Relaxed structures: amorphous Si53Zn18B16Al13 oxide

A learned potential made each cell by melting and quenching, and DFT then relaxed it at 0 K.

A cell of the glass, with its volume free (Al4B6O62Si20Zn7), relaxed in r2SCAN+rVV10:
99
Lattice="11.0904 0 0 0 11.0904 0 0 0 11.0904" pbc="T T T"
O 10.985 10.909 0.252
O 9.312 3.105 0.424
Si 7.779 3.61 0.515
O 6.935 2.214 0.575
O 2.624 11.019 0.615
O 2.164 6.632 0.906
O 4.71 7.724 0.896
O 8.433 10.559 0.921
O 0.737 2.683 1.062
Si 3.77 6.42 1.105
Si 9.971 10.483 1.436
Zn 1.145 8.125 1.472
O 3.255 2.712 1.666
O 10.252 8.824 1.741
O 7.606 4.32 1.961
Si 2.726 10.754 2.237
Si 1.789 2.621 2.348
O 3.963 5.736 2.578
O 4.287 10.808 2.598
O 2.013 9.37 2.671
O 10.349 0.157 2.754
O 1.867 0.925 2.817
O 1.858 4.492 2.789
B 9.624 8.216 2.844
O 6.338 9.733 2.907
B 3.166 4.843 3.233
O 8.39 2.145 3.293
Si 8.332 3.787 3.302
O 8.411 8.634 3.303
O 9.8 4.405 3.398
O 10.308 7.211 3.428
B 7.589 9.744 3.441
B 5.25 10.375 3.447
O 0.77 2.649 3.761
Al 0.353 4.376 3.874
Al 0.327 0.881 4
O 8.002 10.74 4.244
O 3.575 4.249 4.39
Si 8.497 1.158 4.58
O 7.372 4.163 4.56
Zn 1.822 9.112 4.832
O 5.149 10.543 4.809
O 10 1.081 5.148
O 0.508 5.63 5.051
Si 10.614 6.9 5.052
O 1.06 10.824 5.105
O 3.501 8.5 5.297
O 0.159 8.284 5.58
O 7.512 1.738 5.725
Si 4.715 9.361 5.821
Si 7.037 3.275 5.896
Si 4.241 4.269 5.858
O 9.194 6.588 5.856
O 5.977 8.216 5.9
Zn 10.525 10.265 5.904
O 5.418 3.195 6.057
O 4.917 5.717 6.11
Zn 7.993 8.156 6.237
O 3.084 3.929 6.929
Si 5.619 6.905 6.901
O 8.903 9.658 6.871
O 7.823 3.999 7.085
Al 8.492 5.57 7.234
O 7.123 6.659 7.427
O 4.611 9.866 7.375
O 1.377 1.943 7.558
O 0.644 4.371 7.843
Si 1.958 3.421 7.949
O 10.391 0.198 8.028
O 4.664 7.355 8.109
O 2.405 8.751 8.238
Si 9.503 9.92 8.369
O 9.594 5.758 8.533
Si 3.975 8.807 8.461
Si 0.483 1.126 8.628
O 10.54 8.789 8.776
Si 11.039 5.326 8.945
Al 1.035 8.228 9.113
O 1.044 6.496 9.243
O 1.571 0.191 9.398
O 8.324 10.116 9.442
O 2.49 3.487 9.501
O 10.899 2.127 9.695
O 4.409 9.05 10.01
O 5.075 2.342 10.19
Zn 5.447 4.294 10.335
O 7.268 4.536 10.411
O 0.078 4.598 10.447
O 6.285 0.298 10.501
Zn 2.126 5.265 10.472
O 1.366 8.916 10.723
B 6.093 1.621 10.781
Si 7.404 10.253 10.77
Si 1.376 10.526 10.799
Zn 3.306 2.378 10.92
Si 10.8 3.085 10.987
O 4.053 5.357 10.976
B 5.22 8.561 11.009
O 6.548 8.906 11.076

A cell of the glass, with its volume free (Al6B6O62Si19Zn6), relaxed in r2SCAN+rVV10:
99
Lattice="11.0664 0 0 0 11.0664 0 0 0 11.0664" pbc="T T T"
O 4.564 1.084 0
O 4.454 3.884 0.116
O 7.245 10.385 0.086
O 1.941 2.864 0.302
O 6.598 2.262 0.542
B 6.048 7.363 0.499
O 0.497 5.276 0.596
Al 3.575 2.43 0.68
O 8.487 4.083 0.815
Zn 6.468 4.341 0.902
O 9.802 10.242 1.013
O 5.717 8.624 1.092
Si 1.016 3.826 1.163
Si 0.791 6.793 1.156
Al 10.207 0.995 1.409
O 6.118 6.305 1.359
O 10.741 2.946 1.459
Si 6.979 9.626 1.485
O 10.539 7.591 1.649
Si 9.752 8.956 2.039
Si 9.259 3.404 2.067
O 8.143 8.638 2.056
O 1.952 6.595 2.328
O 0.488 0.543 2.441
Zn 6.832 1.814 2.448
O 8.828 1.846 2.362
O 3.83 2.4 2.392
O 6.547 10.771 2.529
O 1.704 4.236 2.59
B 2.465 5.375 2.666
O 6.048 3.801 2.764
O 3.812 5.165 2.953
Si 4.486 3.599 3.195
Zn 5.488 6.371 3.266
O 9.435 4.265 3.407
O 10.312 9.509 3.446
Si 0.353 10.695 3.742
O 1.691 9.907 4.293
Al 6.252 10.765 4.265
O 6.635 1.415 4.46
O 4.648 10.18 4.451
O 4.758 7.765 4.671
O 4.465 3.389 4.795
Si 9.84 4.657 4.935
O 10.887 5.896 4.889
O 10.914 0.519 5.001
B 4.313 9.029 4.989
O 5.691 5.436 5.13
O 7.309 9.763 5.141
B 5.469 4.099 5.411
O 7.388 7.446 5.645
O 8.491 5.143 5.703
Si 1.826 9.343 5.817
O 10.413 3.484 5.874
Si 6.912 1.962 5.976
O 0.997 7.995 5.969
B 7.449 8.774 6.006
Al 4.744 6.607 6.071
O 3.424 9.04 6.141
O 6.315 3.441 6.244
Si 0.1 6.698 6.306
O 8.452 1.94 6.387
O 3.312 5.803 6.389
Si 11.003 0.2 6.586
Si 8.288 6.46 6.608
O 9.706 7.204 6.833
O 6.119 0.855 6.866
O 9.83 10.208 6.902
O 1.351 10.49 6.863
Si 9.716 2.689 7.132
O 0.699 5.729 7.404
O 7.638 8.963 7.374
O 10.81 1.513 7.48
O 5.316 7.309 7.667
Al 2.366 5.754 7.803
O 7.607 6.17 8.052
Si 8.806 9.831 8.062
Zn 4.098 8.867 8.168
Si 6.353 0.418 8.392
O 9.263 3.458 8.447
O 2.598 7.374 8.6
O 7.962 0.097 8.663
Si 6.242 6.551 8.809
O 5.363 10.277 8.753
O 2.917 4.624 9.024
O 5.528 5.18 9.291
O 6.137 1.696 9.372
O 9.457 9.402 9.451
Si 4.077 4.979 10.042
Zn 8.932 2.954 10.194
O 6.385 7.398 10.219
Si 2.779 7.631 10.192
O 3.535 9.044 10.187
Al 8.884 10.688 10.508
B 5.797 1.692 10.699
Zn 4.917 10.203 10.691
O 9.561 1.233 10.811
O 3.702 6.405 10.805
O 1.412 7.691 11.045

A cell of the glass, with its volume free (Al4B6O62Si20Zn7), relaxed in r2SCAN+rVV10:
99
Lattice="11.1933 0 0 0 11.1933 0 0 0 11.1933" pbc="T T T"
B 11.191 3.59 0.115
O 9.808 3.728 0.2
O 2.926 6.307 0.22
O 7.5 2.559 0.3
O 1.37 8.487 0.427
O 10.758 10.415 0.363
Al 5.952 1.733 0.535
Al 2.547 4.603 0.541
O 10.005 7.927 0.472
O 6.17 11.188 0.524
O 0.833 4.452 0.69
Si 2.837 7.865 0.683
O 7.721 6.626 0.873
Si 7.382 10.208 0.965
O 8.672 11.121 1.321
B 10.082 11.086 1.356
O 5.758 5.051 1.562
O 3.461 3.778 1.737
O 5.759 2.482 2.142
Si 7.076 5.823 2.09
O 3.283 7.965 2.207
Zn 7.838 2.687 2.258
O 6.946 9.407 2.295
O 10.696 0.538 2.354
Si 4.908 3.89 2.359
O 8.097 4.695 2.632
O 6.733 6.915 3.215
Si 6.527 8.483 3.528
O 9.117 2.515 3.63
O 10.927 4.546 3.683
Si 3.544 8.066 3.794
Al 10.356 1.239 3.895
O 4.9 4.343 3.917
Al 9.243 4.283 3.918
O 5.017 8.711 4.005
O 2.354 4.194 4.218
O 3.479 6.581 4.428
O 2.499 9.092 4.423
O 0.529 2.269 4.698
Si 0.837 3.96 4.655
Si 3.657 4.999 4.749
O 0.891 0.022 4.775
O 7.528 8.892 4.759
O 11.121 8.755 4.9
O 9.385 0.241 5.036
Zn 9.463 9.473 5.211
Si 1.21 9.628 5.241
O 8.632 4.997 5.348
B 1.338 1.211 5.36
B 8.548 0.786 6.014
O 0.714 4.616 6.107
O 6.762 6.809 6.057
O 7.418 0.148 6.301
O 2.184 1.414 6.307
O 3.868 4.791 6.323
Si 7.263 8.319 6.328
Si 7.517 5.401 6.392
O 8.988 1.935 6.631
O 6.422 4.247 6.626
O 4.799 0.218 6.768
O 1.619 9.662 6.822
O 8.783 8.522 6.872
O 6.187 9.195 7.093
Si 6.18 10.862 7.294
Zn 3.031 11.101 7.266
Si 5.026 4.485 7.433
Si 0.222 4.912 7.596
O 10.018 4.083 7.813
O 8.188 5.794 7.825
Si 9.729 2.489 7.932
O 0.124 6.496 7.896
Zn 1.274 8.208 8.042
O 11.187 1.775 8.115
O 4.688 3.086 8.19
Zn 9.806 7.745 8.254
O 5.156 5.68 8.487
O 1.239 4.107 8.595
O 6.583 11.174 8.814
O 2.918 7.831 8.954
O 2.543 1.83 9.081
Si 1.085 2.533 9.061
O 3.513 10.181 9.132
B 8.125 5.744 9.157
O 8.842 2.304 9.272
O 11.073 8.797 9.399
Si 3.848 2.734 9.504
Zn 3.712 6.105 9.55
B 3.438 8.921 9.612
O 8.561 6.975 9.693
O 7.839 4.676 9.935
Zn 5.076 11.01 9.875
O 3.339 4.081 10.238
O 4.722 1.811 10.521
Si 8.529 3.312 10.486
O 0.47 2.523 10.558
O 3.896 8.695 10.933
Si 11.133 8.936 11.015
O 7.706 9.079 11.035
Si 8.499 7.673 11.177

A cell of the glass, with its volume free (Al5B5O62Si20Zn7), relaxed in r2SCAN+rVV10:
99
Lattice="11.1575 0 0 0 11.1575 0 0 0 11.1575" pbc="T T T"
O 0.302 0.128 0.003
O 7.636 10.572 0.014
Si 8.956 3.555 0.083
O 2.795 10.394 0.125
O 7.388 3.475 0.429
O 3.321 7.415 0.607
O 2.605 4.886 0.694
Al 5.048 8.022 0.714
O 0.755 6.791 0.836
O 4.936 4.476 0.864
Zn 10.348 5.816 0.89
O 6.466 7.064 0.901
Al 4.287 10.878 1.015
O 9.958 3.843 1.327
B 3.637 4.188 1.251
Si 2.234 6.37 1.26
Si 6.325 3.975 1.542
O 5.136 9.499 1.515
Si 10.789 11.109 1.499
O 9.668 1.12 1.733
O 9.921 9.763 1.663
O 9.046 6.855 1.802
Zn 8.069 10.704 1.814
Si 7.455 6.676 2.106
O 3.36 3.262 2.207
O 3.901 0.767 2.301
O 5.929 2.627 2.38
O 7.076 5.097 2.436
O 0.83 0.141 2.596
Al 10.037 2.58 2.61
Si 4.367 2.16 2.843
Zn 10.136 8.221 2.809
O 2.503 6.362 2.852
O 0.387 2.353 3.408
O 7.256 7.569 3.445
O 7.294 0.008 3.475
B 1.02 1.159 3.507
O 8.684 2.89 3.658
O 4.654 7.632 3.785
Si 3.611 6.399 4.02
O 4.476 5.035 4.089
Zn 6.78 1.854 4.168
O 4.71 2.118 4.412
O 10.913 8.463 4.411
O 1.863 0.919 4.601
Si 6.089 7.742 4.582
Si 7.323 10.475 4.97
Si 8.614 3.654 5.088
O 9.473 5.009 5.168
O 6.281 9.23 5.183
O 7.002 3.78 5.285
Al 5.647 4.899 5.378
O 2.853 6.672 5.415
O 8.785 10.113 5.446
O 6.145 6.539 5.666
O 6.734 0.595 5.839
Al 9.942 8.864 5.775
Si 1.431 0.881 6.147
Zn 4.164 2.319 6.119
O 11.014 1.107 6.228
O 9.184 2.604 6.166
O 0.426 6.183 6.311
O 9.153 7.386 6.295
Si 9.969 6.041 6.35
O 4.644 4.169 6.695
Si 1.915 6.613 6.698
B 9.888 1.626 6.766
O 1.939 10.684 6.884
O 2.208 2.099 6.991
O 10.847 9.35 7.222
Zn 6.074 0.346 7.542
O 2.019 8.046 7.489
Si 1.193 9.439 7.633
O 2.538 5.528 7.736
O 4.397 1.252 7.793
O 9.713 5.274 7.778
O 9.481 1.204 8.006
Si 3.911 4.747 8.044
O 6.091 7.852 8.245
Si 3.08 1.94 8.437
O 7.982 3.449 8.522
B 6.106 6.502 8.536
O 4.965 5.766 8.723
O 7.328 5.964 8.745
Si 8.543 4.949 8.796
O 3.467 3.44 8.926
Si 8.486 1.983 9
O 6.091 10.108 8.971
B 5.653 8.792 9.097
O 7.118 1.131 9.183
O 1.485 9.731 9.283
O 2.168 1.167 9.515
O 4.803 8.477 10.111
Si 6.505 0.009 10.269
O 9.2 4.919 10.329
Zn 2.826 8.593 10.309
Si 1.65 11.032 10.347
O 9.308 2.244 10.373
O 5.174 0.589 10.913

A cell of the glass, with its volume free (Al5B7O62Si19Zn6), relaxed in r2SCAN+rVV10:
99
Lattice="11.0286 0 0 0 11.0286 0 0 0 11.0286" pbc="T T T"
O 1.438 1.1 0.084
O 1.92 6.439 0.167
O 2.97 8.852 0.384
O 0.137 5.112 0.917
O 5.564 2.411 1.106
O 8.596 3.289 1.148
O 9.148 6.838 1.181
O 5.447 7.557 1.283
O 6.573 10.597 1.435
Si 1.812 1.097 1.674
B 5.584 6.351 1.677
O 3.227 1.837 1.966
Zn 4.348 3.582 1.996
O 5.642 5.161 2.029
Si 10.176 5.878 2.004
Si 2.982 9.272 1.962
O 2.03 10.561 2.06
Zn 4.825 0.843 2.231
Zn 1.995 6.15 2.223
B 9.02 3.48 2.418
O 10.816 8.851 2.363
B 10.151 9.888 2.505
O 0.663 1.753 2.581
O 4.428 9.728 2.551
O 2.925 4.629 2.792
O 9.431 4.703 2.845
O 2.423 7.974 2.753
O 9.551 10.978 2.753
O 0.198 6.549 3.006
Al 6.163 9.83 2.957
O 9.048 2.424 3.373
Al 10.44 1.272 3.64
O 7.48 9.012 3.731
O 5.958 0.361 3.828
Al 0.905 8.075 3.772
Zn 7.526 1.499 4.052
B 3.127 4.281 4.105
O 4.314 3.549 4.304
O 1.228 9.644 4.505
O 2.301 4.613 5.112
Si 8.253 9.248 5.13
O 10.733 0.596 5.223
O 1.395 7.142 5.176
O 9.864 9.069 5.194
O 6.45 2.384 5.362
Si 5.303 3.445 5.637
Si 0.142 10.096 5.564
O 8.047 10.817 5.632
Zn 5.662 0.576 5.848
Si 2.205 6.051 5.932
O 5.859 4.907 6.046
O 5.311 9.053 6.108
O 3.783 6.41 6.161
O 7.552 8.262 6.224
B 6.257 8.157 6.596
B 4.165 9.585 6.727
O 4.423 2.835 6.879
O 4.171 10.939 6.934
Si 5.014 5.888 7.053
O 0.633 9.722 7.1
O 3.16 8.833 7.212
Si 8.203 0.246 7.267
O 8.924 1.639 7.276
O 1.606 5.742 7.385
O 10.911 3.751 7.529
O 5.908 7.164 7.476
O 6.633 0.299 7.605
Si 1.865 9.33 8.077
O 8.965 10.092 8.127
Al 10.142 2.378 8.249
Si 1.12 4.452 8.204
Si 3.997 3.468 8.321
O 4.611 4.975 8.336
O 2.413 3.481 8.484
O 0.408 1.32 8.641
Zn 5.107 0.034 8.711
O 1.657 8.098 9.143
O 2.257 10.591 9.059
O 4.631 2.55 9.526
Si 9.474 9.57 9.593
Si 0.966 0.366 9.748
O 0.734 5.001 9.682
O 9.414 2.726 9.784
O 4.123 7.222 9.836
O 9.534 7.945 9.78
O 5.736 9.605 10.097
O 10.885 10.205 10.058
O 6.454 0.947 10.212
O 6.944 3.61 10.205
O 8.929 5.282 10.216
Si 2.671 7.675 10.333
O 7.128 7.16 10.383
Al 5.585 7.863 10.486
Si 5.907 2.452 10.566
Si 8.539 3.748 10.582
Si 8.663 6.829 10.619
O 8.354 10.107 10.654
B 0.895 5.506 10.878
Si 6.843 10.544 10.901

A cell of the glass, with its volume free (Al5B5O62Si20Zn7), relaxed in r2SCAN+rVV10:
99
Lattice="11.1483 0 0 0 11.1483 0 0 0 11.1483" pbc="T T T"
O 5.139 5.761 0.239
O 3.561 0.738 0.256
Si 3.527 5.865 0.261
Si 9.978 1.842 0.436
Si 9.736 6.624 0.524
O 9.048 0.516 0.612
O 3.102 7.338 0.728
Si 3.783 8.773 0.821
O 6.087 0.18 1.211
Si 4.838 1.288 1.156
O 0.015 6.537 1.219
Si 6.527 9.762 1.166
O 5.376 8.651 1.296
O 4.656 2.885 1.505
O 3.031 4.936 1.495
O 2.045 2.561 1.697
O 8.553 6.46 1.659
O 10.606 2.288 1.838
O 3.118 9.74 1.846
Si 3.336 3.529 2.194
Zn 9.1 10.734 2.254
O 7.585 9.516 2.374
Si 0.705 2.746 2.745
O 4.242 0.811 2.76
Al 0.283 5.925 2.842
B 8.708 6.198 3.033
O 0.791 4.276 3.098
Al 3.168 10.446 3.429
O 9.873 5.918 3.605
O 1.405 7.012 3.588
Zn 7.086 8.184 3.59
O 1.469 10.328 3.715
O 10.036 11.05 3.718
O 3.523 3.398 3.818
O 7.564 6.377 3.791
O 0.86 1.717 3.969
Si 0.352 0.158 4.267
Al 4.211 1.765 4.282
O 3.579 8.722 4.271
Si 2.35 7.574 4.666
B 4.552 7.762 4.721
O 3.746 6.606 4.911
O 3.553 0.249 5.002
O 5.819 7.914 4.967
O 5.388 2.296 5.368
Zn 4.104 4.716 5.604
Zn 7.185 6.152 5.73
O 0.252 11.11 5.888
O 6.049 4.642 6.062
O 1.751 7.976 6.087
O 7.816 2.588 6.42
O 8.771 10.482 6.435
Si 6.291 3.054 6.457
O 5.499 10.8 6.625
Si 3.959 11.137 6.61
O 8.193 7.313 6.743
Si 10.146 11.067 6.89
O 3.354 1.423 7.188
O 3.098 9.894 7.246
O 3.242 4.745 7.292
Zn 7.157 10.782 7.419
Si 2.437 8.44 7.503
B 8.826 8.079 7.581
O 10.192 1.355 7.701
O 10.218 8.102 7.731
Al 8.651 2.224 7.89
O 5.739 2.704 8
O 3.468 7.326 8.008
B 2.723 2.147 8.172
B 11.131 8.946 8.235
O 1.409 2.282 8.304
O 10.875 10.342 8.275
Si 3.681 5.753 8.446
O 9.074 3.703 8.646
O 1.23 8.539 8.575
O 8.148 8.883 8.574
O 7.746 0.961 8.751
O 5.286 5.693 8.768
Al 0.465 0.91 8.874
O 4.695 0.3 9.117
Si 5.064 1.929 9.234
O 3.501 2.557 9.324
O 1.961 0.107 9.596
O 2.957 5.505 9.927
Si 3.456 10.908 10.043
Si 8.717 4.214 10.094
Si 6.148 5.8 10.125
Si 7.979 8.409 10.106
O 7.153 4.569 10.239
O 6.959 7.186 10.181
O 0.041 1.586 10.52
O 9.613 5.465 10.546
O 3.792 9.396 10.455
Zn 7.465 0.848 10.598
O 5.763 1.937 10.714
Zn 2.012 2 10.854
O 9.365 8.034 10.874
O 7.275 9.691 10.865
O 8.912 2.954 11.125
